Relaxed structures from a DFT study of Y on W's site at the top of the slip by 1/2[1-11] on (110) in W (Im-3m)

They can include metastable forms and reference structures, such as a clean host or a free molecule. Learned potentials proposed many of the starting structures, and made any amorphous part.

A guest at one site (W119Y), relaxed in r2SCAN with the slip held:
120
Lattice="7.3183 -5.1748 0 1.8296 10.3497 0 0.4574 -1.2937 22.5901" pbc="T T T"
W 5.49 -3.882 1.024
W 1.829 -1.293 1.023
W 4.574 -1.294 1.022
W 7.318 -1.294 1.022
W 0.915 1.294 1.024
W 3.66 1.294 1.023
W 6.404 1.293 1.025
W 2.743 3.881 1.022
W 5.488 3.882 1.021
W 8.233 3.881 1.021
W 1.83 6.468 1.021
W 4.574 6.468 1.025
W 7.32 -5.174 3.264
W 3.66 -2.587 3.259
W 6.402 -2.587 3.26
W 2.745 -0.001 3.26
W 5.488 0 3.258
W 8.235 -0.002 3.262
W 1.828 2.586 3.263
W 4.57 2.589 3.262
W 7.317 2.588 3.257
W 3.661 5.174 3.258
W 6.407 5.173 3.263
W 2.742 7.764 3.261
W 5.488 -3.878 5.493
W 1.837 -1.297 5.492
W 4.574 -1.293 5.495
W 7.312 -1.291 5.492
W 0.915 1.294 5.493
W 3.659 1.291 5.492
W 6.402 1.296 5.488
W 2.739 3.877 5.502
W 5.489 3.881 5.498
W 8.238 3.885 5.502
W 1.829 6.468 5.489
W 4.575 6.466 5.489
W 7.31 -5.201 7.706
W 3.672 -2.594 7.712
W 6.405 -2.588 7.738
W 2.743 0.001 7.738
W 5.477 0.006 7.712
W 8.224 0.014 7.718
W 1.838 2.614 7.707
W 4.573 2.589 7.725
W 7.316 2.579 7.719
W 3.662 5.183 7.718
W 6.404 5.172 7.723
W 2.753 7.748 7.719
W 5.397 -3.898 10.031
W 1.861 -1.45 9.96
W 4.572 -1.293 9.96
W 7.286 -1.138 9.958
W 3.751 1.309 10.032
W 6.395 1.326 9.974
W 8.221 3.836 9.965
W 2.756 3.93 9.965
W 5.489 3.88 9.961
W 4.583 6.435 9.974
W 1.831 6.467 9.994
Y 0.916 1.296 10.114
W 3.192 -1.26 12.405
W 5.956 -1.326 12.405
W 7.774 1.281 12.424
W 1.39 3.866 12.415
W 4.124 3.878 12.407
W 6.852 3.884 12.406
W 3.203 6.482 12.422
W 2.269 9.069 12.416
W 2.341 1.306 12.55
W 5.064 1.292 12.458
W 5.915 6.472 12.458
W 6.807 -3.895 12.552
W 5.016 -2.572 14.684
W 7.77 -2.577 14.699
W 1.378 -0.01 14.701
W 4.13 -0.015 14.684
W 6.871 -0.009 14.671
W 3.204 2.594 14.682
W 5.95 2.59 14.672
W 8.688 2.588 14.665
W 2.29 5.173 14.666
W 5.027 5.173 14.672
W 7.774 5.168 14.682
W 4.106 7.771 14.671
W 6.857 -3.879 16.911
W 3.202 -1.295 16.912
W 5.946 -1.293 16.912
W 2.29 1.292 16.911
W 5.034 1.294 16.903
W 7.777 1.293 16.902
W 1.377 3.882 16.909
W 4.118 3.883 16.909
W 6.86 3.879 16.909
W 3.2 6.469 16.901
W 5.944 6.468 16.903
W 2.282 9.055 16.909
W 5.031 -2.587 19.143
W 7.777 -2.587 19.142
W 1.371 0 19.142
W 4.116 0.001 19.143
W 6.861 0.001 19.14
W 3.204 2.588 19.144
W 5.948 2.587 19.142
W 8.692 2.586 19.142
W 2.286 5.176 19.142
W 5.03 5.176 19.141
W 7.774 5.175 19.143
W 4.116 7.761 19.14
W 6.861 -3.881 21.38
W 3.201 -1.293 21.379
W 5.946 -1.293 21.379
W 2.287 1.294 21.38
W 5.033 1.293 21.38
W 7.776 1.294 21.379
W 1.371 3.882 21.379
W 4.117 3.881 21.378
W 6.859 3.881 21.378
W 3.203 6.468 21.38
W 5.946 6.469 21.38
W 2.287 9.056 21.378

A guest at one site (W119Y), relaxed in r2SCAN with the slip held:
120
Lattice="7.3183 -5.1748 0 1.8296 10.3497 0 0.4574 -1.2937 22.5901" pbc="T T T"
W 5.488 -3.881 1.017
W 1.831 -1.294 1.017
W 4.574 -1.294 1.015
W 7.322 -1.295 1.021
W 0.914 1.293 1.019
W 3.657 1.296 1.021
W 6.403 1.293 1.017
W 2.745 3.882 1.017
W 5.491 3.879 1.021
W 8.233 3.882 1.018
W 1.826 6.47 1.021
W 4.574 6.468 1.015
W 7.318 -5.175 3.25
W 6.399 -2.582 3.248
W 2.75 -0.004 3.249
W 6.398 5.178 3.25
W 2.749 7.757 3.249
W 3.659 -2.587 3.254
W 5.491 0.002 3.255
W 8.233 0 3.261
W 1.829 2.585 3.266
W 4.574 2.587 3.261
W 7.319 2.59 3.266
W 3.658 5.173 3.255
W 0.938 1.326 5.447
W 8.21 3.849 5.448
W 5.478 -3.874 5.489
W 1.84 -1.301 5.49
W 4.573 -1.296 5.483
W 7.315 -1.285 5.496
W 3.67 1.293 5.495
W 6.396 1.282 5.497
W 2.752 3.893 5.496
W 5.478 3.882 5.495
W 1.832 6.46 5.496
W 4.574 6.471 5.483
W 3.659 -2.587 7.746
W 6.378 -2.524 7.745
W 2.812 -0.001 7.742
W 5.483 -0.009 7.737
W 8.233 0 7.738
W 1.846 2.609 7.735
W 4.574 2.588 7.736
W 7.302 2.566 7.735
W 3.665 5.183 7.738
W 6.336 5.177 7.741
W 2.77 7.699 7.747
Y 7.318 -5.176 7.763
W 5.476 -3.864 10.016
W 1.842 -1.311 10.019
W 4.577 -1.296 10.013
W 7.323 -1.288 9.989
W 3.677 1.291 9.986
W 6.393 1.29 9.981
W 2.755 3.884 9.983
W 5.471 3.883 9.988
W 1.823 6.462 9.987
W 4.571 6.47 10.014
W 0.947 1.324 10.081
W 8.201 3.854 10.081
W 3.201 -1.293 12.447
W 5.943 -1.294 12.434
W 2.286 1.299 12.443
W 5.031 1.29 12.421
W 7.78 1.294 12.418
W 1.367 3.881 12.419
W 4.117 3.886 12.423
W 6.862 3.874 12.446
W 3.205 6.47 12.431
W 5.949 6.468 12.447
W 6.849 -3.894 12.466
W 2.298 9.068 12.468
W 5.031 -2.587 14.678
W 7.776 -2.587 14.675
W 1.375 -0.001 14.683
W 4.118 0 14.671
W 6.863 0 14.667
W 3.202 2.588 14.668
W 5.946 2.586 14.668
W 8.691 2.586 14.675
W 2.285 5.175 14.667
W 5.028 5.175 14.671
W 7.774 5.176 14.684
W 4.117 7.762 14.679
W 6.861 -3.88 16.905
W 3.203 -1.294 16.904
W 5.947 -1.292 16.902
W 2.289 1.295 16.904
W 5.032 1.294 16.9
W 7.774 1.293 16.902
W 1.373 3.881 16.901
W 4.116 3.88 16.901
W 6.858 3.88 16.903
W 3.2 6.467 16.902
W 5.945 6.469 16.905
W 2.287 9.056 16.906
W 5.032 -2.587 19.137
W 7.776 -2.586 19.138
W 1.372 0 19.138
W 4.118 0 19.137
W 6.861 0 19.135
W 3.202 2.587 19.135
W 5.945 2.588 19.137
W 8.689 2.586 19.137
W 2.287 5.174 19.137
W 5.031 5.174 19.137
W 7.776 5.175 19.138
W 4.116 7.762 19.138
W 6.862 -3.881 21.374
W 3.201 -1.293 21.374
W 5.946 -1.294 21.377
W 2.288 1.294 21.374
W 5.031 1.293 21.372
W 7.776 1.293 21.374
W 1.372 3.881 21.372
W 4.116 3.881 21.377
W 6.861 3.88 21.374
W 3.201 6.469 21.374
W 5.946 6.469 21.374
W 2.287 9.056 21.375

A guest at one site (W119Y), relaxed in r2SCAN with the slip held:
120
Lattice="7.3183 -5.1748 0 1.8296 10.3497 0 0.4574 -1.2937 22.5901" pbc="T T T"
W 5.482 -3.878 1.007
W 1.835 -1.299 1.007
W 4.574 -1.294 1.01
W 7.313 -1.289 1.007
W 0.915 1.294 1.007
W 3.666 1.29 1.007
W 6.405 1.296 1.014
W 2.743 3.879 1.025
W 5.489 3.881 1.02
W 8.234 3.883 1.025
W 1.829 6.469 1.021
W 4.573 6.466 1.015
W 7.293 -5.208 3.208
W 3.66 -2.586 3.246
W 6.393 -2.58 3.248
W 2.755 -0.007 3.248
W 5.489 -0.001 3.246
W 1.854 2.62 3.209
W 8.231 0.009 3.262
W 4.584 2.588 3.261
W 7.31 2.576 3.263
W 3.668 5.186 3.263
W 6.393 5.175 3.261
W 2.747 7.753 3.261
W 5.419 -3.878 5.51
W 1.855 -1.356 5.511
W 4.574 -1.294 5.51
W 7.292 -1.232 5.512
Y 0.915 1.294 5.517
W 3.729 1.289 5.51
W 6.398 1.285 5.509
W 2.761 3.902 5.509
W 5.489 3.881 5.509
W 8.217 3.86 5.509
W 1.829 6.468 5.509
W 4.58 6.477 5.509
W 7.31 2.576 7.75
W 3.668 5.186 7.749
W 7.293 -5.205 7.816
W 3.658 -2.585 7.772
W 6.392 -2.579 7.773
W 2.755 -0.008 7.772
W 5.49 -0.001 7.772
W 8.229 0.009 7.752
W 1.855 2.617 7.815
W 4.587 2.586 7.752
W 6.39 5.177 7.752
W 2.749 7.753 7.753
W 5.478 -3.874 10.016
W 1.833 -1.296 10.012
W 4.574 -1.294 10.005
W 7.315 -1.291 10.011
W 0.914 1.294 10.018
W 3.67 1.288 10.017
W 6.409 1.293 10.001
W 2.742 3.881 9.976
W 5.488 3.881 9.984
W 8.235 3.882 9.975
W 1.83 6.469 9.989
W 4.569 6.467 10.001
W 6.861 -3.881 12.442
W 3.206 -1.29 12.439
W 5.943 -1.298 12.44
W 2.287 1.294 12.441
W 5.032 1.295 12.437
W 7.775 1.294 12.428
W 1.372 3.882 12.424
W 4.116 3.876 12.417
W 6.862 3.886 12.418
W 3.202 6.469 12.427
W 5.945 6.467 12.437
W 2.288 9.056 12.425
W 5.031 -2.587 14.672
W 7.776 -2.588 14.67
W 1.372 0 14.671
W 4.117 0 14.671
W 6.863 -0.001 14.668
W 3.202 2.589 14.668
W 5.946 2.588 14.663
W 8.689 2.588 14.665
W 2.288 5.174 14.664
W 5.031 5.174 14.664
W 7.776 5.173 14.666
W 4.115 7.763 14.667
W 6.861 -3.881 16.898
W 3.201 -1.294 16.898
W 5.947 -1.293 16.898
W 2.287 1.294 16.898
W 5.033 1.294 16.897
W 7.776 1.294 16.894
W 1.372 3.882 16.897
W 4.117 3.881 16.895
W 6.86 3.881 16.896
W 3.202 6.467 16.896
W 5.945 6.468 16.896
W 2.286 9.056 16.896
W 5.031 -2.587 19.131
W 7.776 -2.587 19.131
W 1.372 0 19.132
W 4.116 0 19.131
W 6.862 0.001 19.134
W 3.202 2.588 19.131
W 5.946 2.587 19.13
W 8.69 2.588 19.131
W 2.287 5.175 19.129
W 5.031 5.175 19.134
W 7.776 5.174 19.131
W 4.115 7.762 19.131
W 6.86 -3.881 21.369
W 3.203 -1.294 21.368
W 5.946 -1.294 21.367
W 2.287 1.294 21.371
W 5.029 1.296 21.373
W 7.775 1.292 21.369
W 1.376 3.88 21.373
W 4.117 3.882 21.369
W 6.863 3.879 21.372
W 3.198 6.47 21.373
W 5.946 6.469 21.367
W 2.286 9.056 21.371

A guest at one site (W119Y), relaxed in r2SCAN with the slip held:
120
Lattice="7.3183 -5.1748 0 1.8296 10.3497 0 0.4574 -1.2937 22.5901" pbc="T T T"
W 5.477 -3.873 1.004
W 1.841 -1.302 1.005
W 4.574 -1.295 1.003
W 7.316 -1.284 1.019
W 0.938 1.327 0.966
W 3.669 1.294 1.018
W 6.395 1.283 1.02
W 8.21 3.849 0.966
W 2.753 3.892 1.02
W 5.479 3.88 1.018
W 1.832 6.459 1.019
W 4.574 6.469 1.003
Y 7.318 -5.176 3.271
W 3.659 -2.587 3.272
W 6.377 -2.524 3.272
W 2.814 -0.004 3.27
W 5.482 -0.008 3.272
W 8.233 0 3.271
W 1.846 2.609 3.272
W 4.574 2.588 3.272
W 7.302 2.565 3.272
W 3.665 5.183 3.271
W 6.334 5.18 3.27
W 2.771 7.698 3.272
W 5.477 -3.874 5.535
W 1.841 -1.301 5.535
W 4.575 -1.295 5.536
W 7.315 -1.285 5.52
W 3.67 1.294 5.52
W 6.395 1.283 5.518
W 2.753 3.892 5.518
W 5.478 3.88 5.52
W 1.832 6.459 5.52
W 4.573 6.47 5.536
W 0.941 1.328 5.573
W 8.208 3.848 5.573
W 1.829 2.586 7.748
W 7.319 2.588 7.748
W 7.318 -5.175 7.766
W 3.659 -2.587 7.765
W 6.4 -2.581 7.768
W 2.751 -0.005 7.767
W 5.49 0.002 7.758
W 8.233 0 7.752
W 4.574 2.588 7.752
W 3.658 5.173 7.758
W 6.396 5.18 7.767
W 2.748 7.756 7.767
W 5.488 -3.881 9.997
W 1.829 -1.294 9.997
W 4.576 -1.294 10.002
W 7.322 -1.295 9.99
W 0.915 1.295 9.994
W 3.658 1.299 9.992
W 6.402 1.293 9.998
W 2.746 3.883 9.998
W 5.491 3.875 9.991
W 8.232 3.88 9.993
W 1.826 6.47 9.992
W 4.572 6.469 10.002
W 6.862 -3.881 12.426
W 3.201 -1.296 12.429
W 5.947 -1.292 12.425
W 2.288 1.291 12.427
W 5.031 1.292 12.426
W 7.775 1.295 12.428
W 1.372 3.879 12.426
W 4.116 3.884 12.425
W 6.86 3.883 12.425
W 3.2 6.468 12.426
W 5.947 6.471 12.429
W 2.287 9.056 12.426
W 5.032 -2.587 14.663
W 7.776 -2.587 14.663
W 1.372 0 14.663
W 4.118 0 14.663
W 6.861 0 14.661
W 3.202 2.587 14.661
W 5.945 2.588 14.663
W 8.689 2.588 14.662
W 2.287 5.174 14.663
W 5.031 5.175 14.662
W 7.776 5.175 14.663
W 4.116 7.762 14.664
W 6.861 -3.881 16.892
W 3.201 -1.293 16.892
W 5.946 -1.294 16.894
W 2.287 1.294 16.892
W 5.032 1.293 16.89
W 7.776 1.294 16.892
W 1.372 3.88 16.89
W 4.116 3.881 16.894
W 6.861 3.88 16.892
W 3.201 6.469 16.892
W 5.946 6.469 16.892
W 2.287 9.056 16.892
W 5.031 -2.587 19.124
W 7.779 -2.588 19.129
W 1.372 0 19.128
W 4.114 0.002 19.13
W 6.86 -0.001 19.127
W 3.202 2.588 19.126
W 5.948 2.585 19.13
W 8.691 2.587 19.128
W 2.285 5.176 19.13
W 5.031 5.174 19.124
W 7.775 5.175 19.125
W 4.118 7.762 19.125
W 6.856 -3.876 21.358
W 3.208 -1.297 21.359
W 5.948 -1.292 21.366
W 2.286 1.293 21.375
W 5.031 1.294 21.373
W 7.776 1.295 21.375
W 1.372 3.881 21.373
W 4.115 3.879 21.366
W 6.855 3.884 21.358
W 3.207 6.463 21.358
W 5.946 6.469 21.36
W 2.287 9.056 21.358

A guest at one site (W119Y), relaxed in r2SCAN with the slip held:
120
Lattice="7.3183 -5.1748 0 1.8296 10.3497 0 0.4574 -1.2937 22.5901" pbc="T T T"
W 1.855 -1.357 1.027
W 4.574 -1.294 1.027
W 7.292 -1.231 1.028
Y 0.915 1.295 1.029
W 3.729 1.29 1.027
W 6.398 1.285 1.028
W 2.761 3.903 1.028
W 5.488 3.881 1.028
W 8.217 3.859 1.027
W 1.829 6.469 1.027
W 4.58 6.477 1.028
W 7.249 6.472 1.027
W 7.294 -5.208 3.333
W 3.659 -2.586 3.296
W 6.391 -2.579 3.296
W 2.756 -0.008 3.296
W 5.489 -0.001 3.296
W 8.231 0.01 3.281
W 1.854 2.62 3.332
W 4.584 2.588 3.28
W 7.31 2.576 3.279
W 3.668 5.186 3.279
W 6.393 5.174 3.281
W 2.747 7.753 3.281
W 5.482 -3.878 5.531
W 1.834 -1.298 5.532
W 4.574 -1.294 5.53
W 7.314 -1.289 5.532
W 0.915 1.294 5.532
W 3.666 1.291 5.531
W 6.405 1.296 5.524
W 2.743 3.879 5.514
W 5.489 3.881 5.517
W 8.235 3.883 5.514
W 1.83 6.468 5.518
W 4.572 6.466 5.524
W 7.318 -5.175 7.754
W 3.658 -2.588 7.758
W 6.402 -2.587 7.757
W 2.745 0 7.757
W 5.49 0.001 7.758
W 8.236 -0.001 7.751
W 1.83 2.587 7.754
W 4.572 2.59 7.751
W 7.318 2.587 7.755
W 3.66 5.176 7.756
W 6.406 5.172 7.751
W 2.741 7.763 7.751
W 5.489 -3.882 9.991
W 1.828 -1.294 9.992
W 4.574 -1.294 9.992
W 7.32 -1.292 9.991
W 0.914 1.293 9.991
W 3.66 1.295 9.992
W 6.403 1.296 9.986
W 2.745 3.88 9.993
W 5.489 3.882 9.994
W 8.232 3.88 9.992
W 1.829 6.469 9.993
W 4.574 6.467 9.987
W 6.861 -3.88 12.422
W 3.202 -1.294 12.422
W 5.946 -1.293 12.422
W 2.288 1.294 12.422
W 5.033 1.294 12.422
W 7.777 1.291 12.421
W 1.372 3.882 12.423
W 4.116 3.882 12.422
W 6.861 3.881 12.425
W 3.201 6.469 12.423
W 5.945 6.467 12.421
W 2.286 9.056 12.423
W 5.031 -2.588 14.658
W 7.777 -2.587 14.658
W 1.372 0 14.658
W 4.116 0.001 14.658
W 6.861 0.001 14.661
W 3.201 2.588 14.658
W 5.947 2.587 14.656
W 8.69 2.587 14.658
W 2.287 5.175 14.656
W 5.031 5.174 14.661
W 7.776 5.174 14.657
W 4.116 7.762 14.657
W 6.86 -3.881 16.886
W 3.203 -1.294 16.886
W 5.946 -1.293 16.884
W 2.287 1.293 16.889
W 5.029 1.296 16.89
W 7.775 1.293 16.886
W 1.375 3.88 16.891
W 4.118 3.882 16.887
W 6.863 3.879 16.891
W 3.199 6.47 16.891
W 5.946 6.468 16.884
W 2.287 9.056 16.889
W 5.032 -2.587 19.117
W 7.77 -2.582 19.115
W 1.372 0 19.116
W 4.123 -0.003 19.115
W 6.863 0.003 19.123
W 3.2 2.585 19.133
W 5.946 2.587 19.129
W 8.693 2.589 19.133
W 2.287 5.175 19.129
W 5.029 5.172 19.123
W 7.769 5.178 19.115
W 4.122 7.757 19.115
W 2.311 1.327 21.317
W 2.262 9.021 21.316
W 6.85 -3.873 21.355
W 3.213 -1.302 21.356
W 5.946 -1.295 21.354
W 5.041 1.294 21.369
W 7.767 1.282 21.371
W 1.37 3.891 21.37
W 4.125 3.893 21.371
W 6.851 3.881 21.369
W 3.205 6.459 21.369
W 5.946 6.47 21.354
